Relaxed structures: amorphous SiO2/HfO2 with an oxide layer of 75% W and 25% Gd

Each slab has the added oxide between SiO2 below and HfO2 above. Learned potentials melted, quenched and relaxed it. DFT then relaxed only its middle, for up to 12 steps.

A slab (Gd2Hf24O117Si24W6), relaxed in r2SCAN:
173
Lattice="10.5 0 0 0 10.5 0 0 0 30" pbc="T T F"
O 3.003 5.303 5.084
O 2.218 7.992 5.117
O 0.328 6.162 5.317
O 0.389 10.054 5.354
O 3.007 0.001 5.647
O 3.948 2.685 5.638
Si 1.937 6.441 5.622
O 8.006 0.011 5.775
O 9.13 8.247 5.843
Si 4.059 4.326 5.93
O 5.602 4.932 5.864
Si 1.809 9.397 5.879
O 8.254 5.712 6.082
Si 9.46 9.825 6.138
Si 9.542 6.713 6.195
Si 3.913 1.186 6.356
O 5.473 0.71 6.512
Si 6.841 5.403 6.861
Si 6.946 0.243 7.018
O 2.064 6.485 7.247
O 3.537 4.511 7.411
O 1.465 8.93 7.442
O 9.767 10.467 7.628
O 6.519 6.773 7.685
O 10.076 6.903 7.722
O 3.166 1.264 7.802
O 7.048 4.171 7.917
O 6.835 9.361 7.888
O 7.665 1.368 7.97
Si 1.074 7.456 8.082
Si 9.141 1.09 8.644
Si 6.793 7.977 8.744
O 5.337 2.568 8.801
O 10.055 2.446 8.88
Si 2.796 4.566 8.858
O 1.182 4.497 8.977
Si 3.912 1.912 9.161
Si 6.37 3.721 9.294
O 3.4 5.859 9.624
O 3.092 3.189 9.7
O 1.253 7.381 9.666
O 5.454 7.742 9.658
O 8.09 7.972 9.674
Si 0.1 3.622 9.832
O 5.767 5.064 10.017
O 8.799 0.421 10.063
O 9.456 4.73 10.155
Si 4.816 6.352 10.24
O 4.165 0.899 10.403
O 7.382 3.095 10.368
O 0.556 2.881 11.244
Si 0.844 7.323 11.234
Si 8.536 8.07 11.229
O 10.118 8.363 11.339
Si 8.563 0.35 11.653
Si 9.29 5.316 11.67
O 2.033 0.785 11.815
O 8.253 6.574 11.808
O 4.528 6.809 11.776
Si 3.627 0.592 11.905
O 0.301 5.927 11.906
Si 7.458 3.112 11.999
O 7.891 9.384 11.955
O 2.099 7.796 12.093
O 4.026 9.535 12.237
O 10.027 0.559 12.273
O 7.651 1.514 12.311
Si 0.733 1.617 12.274
O 8.727 4.04 12.504
Si 3.641 7.953 12.482
O 6.129 3.703 12.622
O 4.161 1.374 13.236
O 0.842 1.992 13.867
O 3.862 7.919 14.07
Gd 4.941 3.255 14.243
O 3.906 5.225 14.671
O 8.506 6.572 14.895
Gd 4.058 10.009 14.871
O 6.266 10.119 14.964
O 9.378 0.416 15.083
O 7.007 2.153 15.077
O 1.852 10.217 15.302
W 0.504 1.246 15.604
O 5.801 7.103 15.6
W 7.575 0.591 15.68
W 3.769 6.69 15.729
O 2.003 7.024 15.836
O 2.331 2.421 16.028
W 7.517 7.182 16.169
O 7.996 8.878 16.449
O 10.349 2.587 16.45
O 4.863 3.279 16.542
O 3.76 8.613 16.559
Hf 1.805 8.88 17.012
O 0.657 0.233 17.326
O 4.043 0.79 17.345
O 4.095 5.972 17.349
O 7.473 0.854 17.426
W 3.495 2.548 17.365
O 7.641 5.985 17.592
O 0.591 7.636 17.963
O 3.134 3.902 18.651
O 2.507 9.476 18.896
O 2.357 1.65 19.108
O 5.669 1.843 19.231
O 9.371 1.917 19.241
O 6.029 4.594 19.194
O 9.209 4.783 19.165
Hf 0.331 6.158 19.242
O 5.938 7.018 19.219
O 5.847 9.819 19.191
O 9.244 9.957 19.206
Hf 0.443 0.579 19.357
Hf 4.225 5.733 19.379
O 2.377 6.572 19.446
O 8.991 7.178 19.363
Hf 4.131 0.365 19.473
Hf 7.516 0.539 19.48
W 7.547 5.763 19.552
O 0.808 4.315 20.361
Hf 2.423 3.103 20.619
Hf 9.494 3.274 20.629
Hf 2.358 8.277 20.614
Hf 5.835 3.15 20.698
Hf 5.815 8.418 20.687
Hf 9.358 8.609 20.706
O 0.692 9.599 20.762
O 4.092 4.303 20.892
O 7.653 4.346 20.912
O 4.021 9.487 20.939
O 7.554 9.522 20.979
O 4.038 1.724 21.127
O 7.524 1.801 21.109
O 0.635 1.854 21.104
O 7.43 6.879 21.141
O 4.166 7.023 21.093
O 0.476 7.093 21.052
O 2.325 2.922 22.778
O 5.822 2.923 22.775
O 9.324 2.924 22.775
O 2.326 8.17 22.762
O 5.829 8.173 22.761
O 9.332 8.17 22.759
O 2.327 0.395 22.966
O 5.826 0.397 22.969
O 9.329 0.397 22.963
O 2.329 5.64 22.961
O 5.827 5.643 22.954
O 9.328 5.643 22.959
Hf 0.579 6.758 23.242
Hf 4.078 6.759 23.24
Hf 7.578 6.761 23.24
Hf 0.577 1.511 23.257
Hf 4.076 1.512 23.262
Hf 7.578 1.512 23.259
Hf 2.327 9.419 24.35
Hf 9.329 9.419 24.347
Hf 2.328 4.175 24.36
Hf 5.827 4.179 24.355
Hf 9.326 4.176 24.357
Hf 5.828 9.421 24.351
O 0.573 2.877 24.732
O 4.079 2.88 24.735
O 7.575 2.882 24.731
O 0.577 8.122 24.718
O 4.081 8.127 24.713
O 7.58 8.128 24.713
O 0.577 0.064 24.779
O 4.074 0.068 24.784
O 7.58 0.068 24.78
O 0.578 5.32 24.775
O 4.079 5.324 24.776
O 7.574 5.326 24.774

A slab (Gd2Hf24O117Si24W6), relaxed in r2SCAN:
173
Lattice="10.5 0 0 0 10.5 0 0 0 30" pbc="T T F"
O 5.545 3.432 5.13
O 0.218 3.483 5.125
O 7.656 1.917 5.198
O 2.867 2.865 5.163
O 0.972 0.906 5.261
O 0.403 8.743 5.318
O 8.999 10.304 5.318
O 10.279 6.094 5.435
O 8.203 4.44 5.534
Si 1.363 2.436 5.652
Si 7.058 3.302 5.746
O 2.228 7.192 5.848
Si 0.024 10.211 5.839
Si 9.795 4.607 5.885
Si 4.264 2.882 6.009
Si 7.805 0.562 6.063
Si 0.621 7.326 6.058
O 6.435 10.212 6.059
O 4.045 9.175 6.308
O 4.459 1.349 6.538
Si 5.028 10.358 6.841
Si 3.308 7.849 6.857
O 4.31 6.599 7.146
O 1.403 2.57 7.273
O 6.815 3.069 7.317
O 4.238 3.925 7.266
O 10.083 4.404 7.497
O 0.079 10.281 7.477
O 8.265 0.832 7.608
O 0.199 7.421 7.643
O 2.075 5.135 7.678
Si 3.682 5.298 7.9
Si 1.043 3.939 8.073
O 2.537 8.238 8.245
O 5.268 10.115 8.42
Si 9.358 0.05 8.529
O 5.887 5.202 8.563
Si 6.373 3.616 8.774
O 8.743 9.102 8.788
Si 1.159 7.756 8.915
O 7.771 6.912 9.528
O 0.885 3.587 9.594
O 3.609 5.32 9.561
O 5.349 2.728 9.672
O 9.754 0.941 9.794
Si 6.833 5.668 9.832
O 7.523 4.171 9.864
O 0.737 8.964 9.902
O 1.335 6.511 9.96
Si 5.38 9.781 10.014
Si 8.108 8.394 10.056
O 4.574 8.438 10.473
O 6.874 9.346 10.49
O 2.886 2.211 10.624
Si 2.546 5.751 10.723
O 4.903 0.537 10.924
Si 4.477 2.11 10.914
Si 1.572 3.106 10.956
O 5.911 6.106 11.078
O 9.15 8.279 11.271
Si 9.853 1.179 11.412
Si 0.175 8.871 11.422
Si 4.833 7.225 11.525
O 2.031 4.506 11.636
O 0.432 2.35 11.78
O 3.384 6.615 11.803
O 8.419 1.421 12.018
O 0.074 10.354 12.033
O 4.677 2.79 12.399
O 0.984 7.957 12.444
O 5.475 7.687 12.955
O 7.57 3.877 13.433
O 8.273 7.71 13.747
Gd 7.454 1.547 13.902
Si 4.582 3.144 14.018
O 6.471 9.923 14.02
O 9.82 5.27 14.107
Gd 0.052 7.346 14.177
W 6.652 8.211 14.278
O 4.737 4.725 14.393
O 5.624 2.238 14.797
O 3.11 2.72 14.766
W 8.382 4.521 14.842
O 8.663 0.16 15.161
O 7.137 5.7 15.467
O 8.602 2.83 15.605
O 0.177 9.092 15.623
O 5.477 7.6 15.684
O 1.276 6.367 15.89
O 0.848 2.236 16.04
O 7.664 8.539 16.075
Hf 5.139 5.506 16.178
W 2.501 2.916 16.515
W 9.227 9.664 16.473
O 3.521 4.426 16.75
O 9.527 4.867 16.804
Hf 9.894 2.877 17.299
O 9.69 0.696 17.419
O 6.182 4.262 17.432
W 0.516 5.971 17.442
O 9.918 7.504 17.427
O 3.186 1.672 17.629
O 1.189 4.037 17.605
Hf 6.384 8.133 17.627
O 4.751 6.867 17.856
O 8.158 9.348 18.324
O 7.974 2.504 18.479
O 1.955 6.415 18.634
O 7.31 6.809 18.742
O 5.427 9.434 18.873
W 6.484 3.519 19.052
O 10.458 2.273 19.175
O 2.858 9.276 19.249
O 5.328 2.167 19.332
O 10.082 5.878 19.294
O 10.437 9.399 19.319
Hf 3.948 0.567 19.386
Hf 3.623 7.465 19.439
Hf 9.176 7.718 19.435
Hf 9.228 0.621 19.483
O 5.268 4.915 19.856
O 7.59 4.337 20.353
O 2.319 0.901 20.453
O 2.268 4.169 20.509
O 7.653 0.407 20.585
Hf 1.057 5.747 20.715
Hf 6.641 6.072 20.701
Hf 1.311 9.381 20.739
Hf 1.122 2.604 20.768
Hf 6.406 9.479 20.774
O 7.704 7.868 20.908
O 2.304 7.464 20.966
O 5.063 7.553 20.956
O 4.837 0.247 21.132
O 10.373 0.596 21.187
O 10.329 7.663 21.161
O 10.345 4.131 21.279
O 0.935 2.358 22.805
O 6.184 2.357 22.803
O 0.937 5.859 22.806
O 6.187 5.859 22.806
O 0.936 9.357 22.805
O 6.186 9.357 22.806
O 3.657 2.356 23
O 8.908 2.355 22.999
O 3.657 5.854 23
O 8.908 5.855 23.001
O 3.658 9.353 23.001
O 8.908 9.355 23.001
Hf 4.771 0.605 23.288
Hf 10.021 0.605 23.288
Hf 4.771 4.104 23.288
Hf 10.023 4.104 23.289
Hf 4.772 7.605 23.29
Hf 10.022 7.606 23.289
Hf 2.186 2.353 24.389
Hf 7.435 2.353 24.389
Hf 2.186 5.853 24.391
Hf 7.436 5.853 24.39
Hf 2.186 9.352 24.39
Hf 7.436 9.353 24.389
O 0.89 0.607 24.762
O 3.331 0.603 24.811
O 6.139 0.608 24.762
O 8.581 0.603 24.811
O 0.889 4.107 24.763
O 3.332 4.103 24.814
O 6.14 4.107 24.761
O 8.582 4.103 24.813
O 0.889 7.609 24.765
O 3.33 7.601 24.813
O 6.139 7.607 24.764
O 8.58 7.603 24.813

A slab (Gd2Hf24O117Si24W6), relaxed in r2SCAN:
173
Lattice="10.5 0 0 0 10.5 0 0 0 30" pbc="T T F"
O 1.528 5.65 5.092
O 10.086 7.745 5.192
O 4.692 8.739 5.233
O 2.846 0.21 5.341
O 2.357 2.89 5.294
O 7.409 8.107 5.28
O 0.362 1.265 5.367
O 3.949 4.829 5.717
O 2.122 8.178 5.712
Si 2.369 4.428 5.847
Si 0.961 7.053 5.774
O 8.904 10.155 5.761
Si 1.901 1.433 5.855
Si 8.849 8.543 5.913
Si 3.306 9.261 5.939
O 8.444 2.309 5.993
O 6.804 4.389 6.006
Si 5.981 8.136 6.043
Si 9.491 1.085 6.213
Si 5.364 5.053 6.487
O 5.612 6.641 6.527
Si 8.04 3.655 6.816
O 9.398 4.539 7.068
O 1.598 4.3 7.303
O 0.579 6.617 7.291
O 6.166 9.104 7.351
O 1.927 1.31 7.488
O 8.875 8.168 7.487
O 3.611 9.394 7.539
O 9.86 1.13 7.8
Si 0.256 5.11 7.806
O 5.057 4.369 7.918
O 7.438 3.297 8.293
Si 4.966 9.235 8.43
Si 0.757 1.27 8.605
Si 9.961 8.904 8.747
O 0.71 9.993 8.717
Si 6.074 3.752 9.026
O 4.744 0.12 9.321
O 0.229 4.846 9.364
O 4.846 8.082 9.546
O 0.119 7.733 9.673
O 8.9 9.681 9.685
O 5.622 2.429 9.813
O 0.676 1.921 10.042
O 6.202 4.958 10.084
Si 5.546 0.952 10.44
O 6.811 10.498 10.635
O 7.585 7.695 10.724
Si 7.866 9.306 10.826
Si 10.454 5.108 10.926
O 2.522 8.296 10.914
O 8.853 5.35 11
Si 4.121 7.957 11.033
Si 0.986 7.811 11.071
O 4.186 6.347 11.291
Si 5.39 5.314 11.443
Si 0.12 2.207 11.547
O 0.917 6.243 11.529
Si 7.94 6.455 11.725
O 0.305 3.777 11.768
O 9.097 1.76 11.931
O 5.171 1.289 12.043
O 4.771 3.958 12.029
O 0.193 8.682 12.178
O 4.897 8.782 12.176
O 6.564 5.928 12.388
O 8.136 9.466 12.416
O 1.143 1.444 12.586
Si 5.401 2.732 12.861
O 7.03 3 12.972
O 8.875 6.892 12.98
Si 8.308 2.027 13.375
W 9.423 8.516 13.72
Gd 6.234 9.695 13.689
O 9.877 10.376 14.035
O 4.52 2.704 14.204
O 7.479 0.976 14.33
W 0.846 0.973 14.358
O 9.576 2.411 14.393
O 1.892 10.096 14.682
O 7.956 8.624 14.775
O 0.187 7.982 14.912
O 1.846 2.271 15.224
Hf 3.497 3.367 15.786
O 5.547 9.984 15.922
O 1.934 4.879 16.056
O 4.831 4.86 16.184
O 7.306 3.562 16.299
O 0.154 0.532 16.377
Gd 8.56 1.676 16.38
Hf 0.849 9.003 16.535
O 4.821 2.039 16.644
O 2.518 7.922 16.902
O 2.877 0.323 17.043
O 6.916 6.481 17.034
W 4.674 0.344 17.214
W 6.34 4.73 17.218
O 10.491 3.01 17.381
O 9.844 8.191 17.418
O 10.052 5.622 17.453
W 1.012 4.613 17.571
O 2.554 3.054 17.677
Hf 1.308 1.475 17.83
Hf 8.508 6.994 18.175
O 4.487 8.992 18.248
O 8.434 1.135 18.504
W 3.368 7.631 18.519
O 1.156 9.875 18.518
O 5.406 3.969 18.62
O 7.841 4.751 18.626
O 1.861 6.2 18.6
O 5.316 0.773 18.886
O 4.505 6.31 18.989
O 7.953 8.636 19.38
O 1.124 4.216 19.532
O 1.222 1.464 19.882
O 8.786 6.441 20.133
O 2.585 8.107 20.12
Hf 8.158 1.166 20.386
Hf 4.723 4.661 20.362
Hf 1.296 9.864 20.436
Hf 8.202 4.403 20.501
Hf 1.249 6.257 20.537
O 6.861 2.693 20.584
O 3.829 2.925 20.667
O 0.208 8.039 20.714
Hf 4.844 1.237 20.758
O 9.492 2.718 20.758
Hf 0.9 3.029 21.045
Hf 8.744 8.232 21.032
O 3.139 0.108 21.189
O 6.474 5.221 21.222
O 2.951 5.406 21.22
O 9.814 10.325 21.181
O 6.576 0.113 21.26
O 10.275 5.009 21.345
O 4.8 6.704 22.848
O 1.299 1.456 22.851
O 4.799 1.454 22.853
O 8.302 1.457 22.852
O 1.302 6.704 22.851
O 8.3 6.706 22.85
O 1.304 4.178 23.047
O 4.802 4.178 23.048
O 8.302 4.179 23.046
O 1.306 9.429 23.049
O 4.803 9.428 23.048
O 8.302 9.43 23.047
Hf 3.055 0.043 23.338
Hf 6.553 0.043 23.337
Hf 10.054 0.043 23.335
Hf 3.053 5.292 23.335
Hf 6.552 5.293 23.334
Hf 10.053 5.293 23.333
Hf 1.303 2.706 24.436
Hf 4.803 2.707 24.437
Hf 8.303 2.707 24.436
Hf 1.304 7.956 24.435
Hf 4.802 7.955 24.435
Hf 8.301 7.957 24.435
O 3.05 1.415 24.807
O 6.552 1.414 24.807
O 10.053 1.411 24.808
O 3.055 6.664 24.805
O 6.551 6.663 24.805
O 10.051 6.661 24.805
O 3.053 3.856 24.865
O 6.553 3.855 24.862
O 10.053 3.852 24.858
O 3.053 9.105 24.867
O 6.552 9.104 24.863
O 10.053 9.101 24.858

A slab (Gd2Hf24O117Si24W6), relaxed in r2SCAN:
173
Lattice="10.5 0 0 0 10.5 0 0 0 31" pbc="T T F"
O 2.196 9.582 5.499
O 3.457 1.497 5.639
O 4.907 9.695 5.658
O 2.229 6.995 5.784
O 3.56 4.339 5.882
O 10.252 8.343 6.015
Si 3.481 10.419 6.07
Si 1.383 8.343 6.218
O 7.583 8.795 6.269
Si 2.72 5.62 6.548
Si 3.714 2.834 6.568
Si 6.082 9.27 6.734
O 10.402 2.577 6.779
O 9.355 0.16 6.855
O 1.267 4.969 6.869
Si 9.071 9.065 6.926
O 5.261 2.635 7.089
O 6.335 0.138 7.55
Si 0.986 3.529 7.543
Si 9.438 1.567 7.635
O 5.471 8.047 7.598
O 2.467 2.821 7.665
O 3.37 10.364 7.71
O 7.912 2.169 7.788
O 3.667 6.087 7.795
O 1.453 8.596 7.824
Si 6.341 1.71 7.905
O 9.073 8.654 8.514
Si 4.519 7.212 8.607
Si 2.511 9.425 8.728
O 0.241 3.894 8.916
O 10.253 1.353 9.029
O 9.43 6.233 9.255
O 3.45 8.221 9.318
O 5.765 1.793 9.403
O 5.391 6.363 9.657
Si 9.024 7.697 9.774
O 1.71 10.217 9.844
Si 10.115 4.935 10.018
Si 0.597 0.818 10.278
O 7.507 7.777 10.28
Si 6.391 6.786 10.839
O 9.012 4.054 10.85
Si 5.624 1.808 10.988
O 10.014 8.025 11.006
O 1.475 1.924 11.074
O 0.616 5.658 11.131
O 10.006 0.175 11.258
O 4.087 1.892 11.489
O 6.527 3.05 11.469
O 6.234 0.444 11.595
O 7.057 5.54 11.591
Si 7.704 4.082 11.82
O 5.545 7.659 11.893
Si 0.371 7.045 11.986
Si 2.645 1.627 12.175
O 1.672 7.913 12.449
O 2.492 0.077 12.708
Si 9.588 0.009 12.799
O 8.148 9.784 12.93
Si 6.706 0.027 13.079
O 9.912 6.688 13.289
O 9.476 1.504 13.405
O 2.447 2.727 13.35
O 8.113 3.734 13.368
Si 1.756 9.271 13.406
O 0.179 9.669 13.62
O 5.653 9.498 13.726
W 5.614 7.542 13.75
O 6.922 1.378 13.981
O 4.31 6.448 13.966
O 7.165 6.681 14.03
Si 8.278 2.3 14.156
Si 2.141 3.118 14.877
O 2.32 8.934 14.853
W 9.066 6.798 14.992
O 1.382 4.464 15.28
O 1.203 1.841 15.444
O 8.477 8.32 15.533
O 5.347 8.078 15.646
O 8.679 2.434 15.713
O 3.599 3.078 15.671
O 0.24 6.888 15.909
O 8.509 5.445 16.041
O 9.941 10.28 16.629
Gd 1.301 8.749 16.726
W 0.03 1.578 16.869
Hf 0.907 5.327 17.122
O 0.007 3.393 17.272
W 5.141 8.741 17.251
O 3.488 9.362 17.36
W 4.032 3.288 17.491
O 5.787 3.697 17.483
O 6.5 9.901 17.515
Gd 8.162 3.749 17.571
O 2.704 4.554 17.627
O 3.663 1.601 17.899
O 1.254 1.039 18.064
O 8.959 1.52 18.114
O 1.902 6.978 18.102
O 5.497 7.204 18.136
O 9.244 8.028 18.151
Hf 8.51 9.823 18.218
O 9.935 5.439 18.599
O 3.655 3.379 19.555
O 9.988 10.182 19.64
Hf 2.452 1.664 19.759
O 7.953 3.197 19.759
Hf 9.188 6.854 19.801
O 7.387 8.54 19.849
O 7.511 0.411 19.947
O 4.036 8.477 19.935
O 0.484 2.581 20.062
O 7.245 5.857 20.144
Hf 2.428 7.054 20.067
Hf 5.758 7.194 20.145
Hf 9.166 1.61 20.247
O 0.49 7.69 20.243
O 4.107 0.9 20.408
O 4.29 5.959 20.608
O 1.925 5.322 20.918
O 1.869 0.116 21.029
Hf 3.89 4.15 21.346
O 9.449 5.378 21.349
Hf 0.297 9.359 21.35
Hf 0.462 4.064 21.419
Hf 7.633 4.269 21.358
W 7.434 9.7 21.44
Hf 3.837 9.806 21.422
O 5.747 3.517 21.783
O 8.983 8.217 21.807
O 5.912 0.035 21.887
O 9.044 0.22 21.884
O 2.31 2.906 21.858
O 9.176 2.894 21.93
O 5.941 8.122 21.899
O 2.277 8.246 21.859
O 0.473 4.143 23.519
O 3.972 4.142 23.52
O 7.474 4.144 23.519
O 0.472 9.392 23.501
O 3.969 9.39 23.501
O 7.471 9.391 23.503
O 0.474 1.62 23.71
O 3.977 1.618 23.709
O 7.476 1.62 23.711
O 0.473 6.865 23.702
O 3.974 6.866 23.704
O 7.473 6.865 23.703
Hf 2.226 2.734 24.006
Hf 5.725 2.734 24.006
Hf 9.224 2.736 24.005
Hf 2.224 7.983 23.986
Hf 5.724 7.982 23.985
Hf 9.224 7.981 23.986
Hf 0.474 0.145 25.089
Hf 3.975 0.144 25.089
Hf 7.475 0.145 25.09
Hf 0.473 5.401 25.099
Hf 3.973 5.402 25.099
Hf 7.473 5.402 25.1
O 2.225 1.295 25.525
O 5.727 1.294 25.528
O 9.225 1.294 25.527
O 2.221 4.11 25.474
O 5.723 4.11 25.474
O 9.222 4.11 25.475
O 2.222 6.551 25.519
O 5.723 6.552 25.521
O 9.223 6.551 25.521
O 2.225 9.357 25.454
O 5.722 9.356 25.453
O 9.226 9.355 25.454

A slab (Gd2Hf24O117Si24W6), relaxed in r2SCAN:
173
Lattice="10.5 0 0 0 10.5 0 0 0 31" pbc="T T F"
O 2.8 1.732 5.441
O 3.78 4.45 5.534
O 2.109 9.531 5.673
O 5.702 6.305 5.789
O 2.849 6.98 5.866
Si 3.501 2.99 6.223
Si 4.111 5.93 6.185
O 8.087 7.658 6.259
Si 2.239 0.499 6.372
Si 1.842 8.138 6.515
O 0.204 7.961 6.572
O 4.866 2.257 6.713
O 8.111 5.045 6.662
Si 7.133 6.383 6.661
O 0.777 1.049 6.798
O 9.102 10.183 6.777
Si 9.228 8.556 7.029
O 8.94 2.442 7.086
Si 9.775 1.052 7.386
O 2.535 3.349 7.488
O 3.264 0.193 7.653
Si 8.142 3.76 7.687
O 4.159 5.885 7.809
O 6.579 3.515 7.965
O 2.259 8.384 8.084
Si 5.511 2.351 8.188
O 6.653 6.576 8.203
O 4.837 8.443 8.217
Si 3.508 9.333 8.547
O 8.918 8.432 8.619
Si 5.133 6.892 8.652
O 6.283 1.079 8.833
O 9.939 0.973 9.006
Si 2.794 3.078 9.057
O 8.663 4.085 9.198
O 4.367 2.756 9.256
O 1.859 1.849 9.527
O 2.365 4.346 9.981
Si 8.361 8.684 10.149
O 3.651 9.731 10.09
Si 0.493 1.304 10.194
O 4.723 6.514 10.157
Si 6.961 0.93 10.311
O 8.07 10.275 10.316
Si 7.902 3.884 10.589
O 6.502 4.669 10.613
O 6.861 8.064 10.569
O 7.591 2.315 10.824
O 0.924 0.012 11.101
O 5.744 0.545 11.292
O 10.402 2.382 11.271
Si 5.293 5.459 11.259
O 9.323 8.14 11.344
Si 4.384 10.238 11.442
O 8.826 4.624 11.648
Si 2.608 4.679 11.566
O 4.209 4.436 11.818
O 2.255 6.146 12.077
Si 6.244 7.974 12.094
O 3.287 0.623 12.205
O 4.836 8.856 12.262
Si 1.748 0.166 12.507
O 1.912 3.55 12.485
O 5.679 6.485 12.475
Si 0.541 2.764 12.738
Si 9.043 7.985 12.988
O 7.418 8.309 13.121
Si 8.974 4.848 13.225
O 0.975 1.314 13.396
O 9.322 6.411 13.437
O 1.932 9.331 13.381
Gd 3.06 7.495 13.528
O 10.086 3.713 13.652
O 9.816 8.97 13.935
O 7.57 4.468 13.952
O 4.288 7.821 15.315
O 5.248 0.444 15.445
O 1.532 7.244 15.395
Gd 0.794 9.564 15.425
O 7.855 2.306 15.474
W 6.891 4.118 15.701
O 5.992 5.783 15.773
O 10.298 0.959 16.042
O 5.462 3.235 16.049
O 2.632 0.057 16.463
O 7.023 7.895 16.588
W 8.71 1.321 16.713
W 5.253 7.202 16.732
O 3.478 5.751 16.762
W 4.377 0.193 16.909
W 1.783 6.256 16.929
O 8.005 4.448 17.05
O 10.035 8.667 17.05
O 7.915 10.279 17.096
O 0.592 4.949 17.251
O 4.849 9.024 17.506
W 8.44 8.273 17.744
O 4.885 1.416 18.168
O 8.971 2.296 18.186
O 8.791 6.601 18.338
O 1.755 7.313 18.35
O 5.181 6.76 18.468
Hf 9.374 4.471 18.745
O 8.069 8.913 19.358
O 7.865 3.989 19.856
O 10.461 3.282 20.049
O 10.308 5.698 20.143
O 3.304 0.463 20.151
O 10.406 0.827 20.172
O 6.915 1.056 20.208
Hf 4.939 1.769 20.247
O 3.265 2.955 20.208
O 3.347 5.702 20.227
O 6.882 6.366 20.528
Hf 1.546 6.971 20.489
Hf 8.792 1.891 20.585
Hf 4.949 7.022 20.584
Hf 1.595 1.715 20.678
O 0.102 8.204 20.683
Hf 8.818 7.357 20.779
O 3.05 8.106 21.068
O 5.379 8.889 21.162
O 5.406 3.453 21.378
Hf 3.423 4.37 21.705
Hf 7.049 4.664 21.697
Hf 3.503 9.877 21.818
Hf 6.975 10.088 21.814
Hf 10.428 4.436 21.86
O 1.613 3.285 22.043
O 8.098 8.552 22.028
O 8.701 3.359 22.066
O 5.083 0.735 22.157
O 8.515 0.797 22.236
O 1.583 5.856 22.188
O 5.055 5.854 22.23
O 8.784 5.897 22.238
O 1.893 0.582 22.259
O 3.409 4.725 23.897
O 6.909 4.724 23.899
O 10.408 4.726 23.9
O 3.409 9.974 23.898
O 6.908 9.975 23.898
O 10.407 9.976 23.897
O 3.409 2.001 24.093
O 6.909 2.002 24.095
O 10.408 2.002 24.094
O 3.409 7.252 24.095
O 6.91 7.251 24.095
O 10.41 7.253 24.091
Hf 1.658 0.889 24.379
Hf 5.159 0.889 24.382
Hf 8.658 0.89 24.382
Hf 1.658 6.139 24.382
Hf 5.159 6.139 24.382
Hf 8.659 6.139 24.382
Hf 3.409 3.475 25.481
Hf 6.909 3.476 25.483
Hf 10.409 3.475 25.483
Hf 3.409 8.725 25.482
Hf 6.91 8.724 25.482
Hf 10.409 8.724 25.48
O 1.658 2.329 25.905
O 5.159 2.329 25.906
O 8.659 2.33 25.907
O 1.662 4.769 25.855
O 5.155 4.77 25.855
O 8.655 4.771 25.857
O 1.658 7.579 25.907
O 5.16 7.579 25.907
O 8.661 7.578 25.907
O 1.657 10.02 25.853
O 5.158 10.019 25.855
O 8.657 10.019 25.855
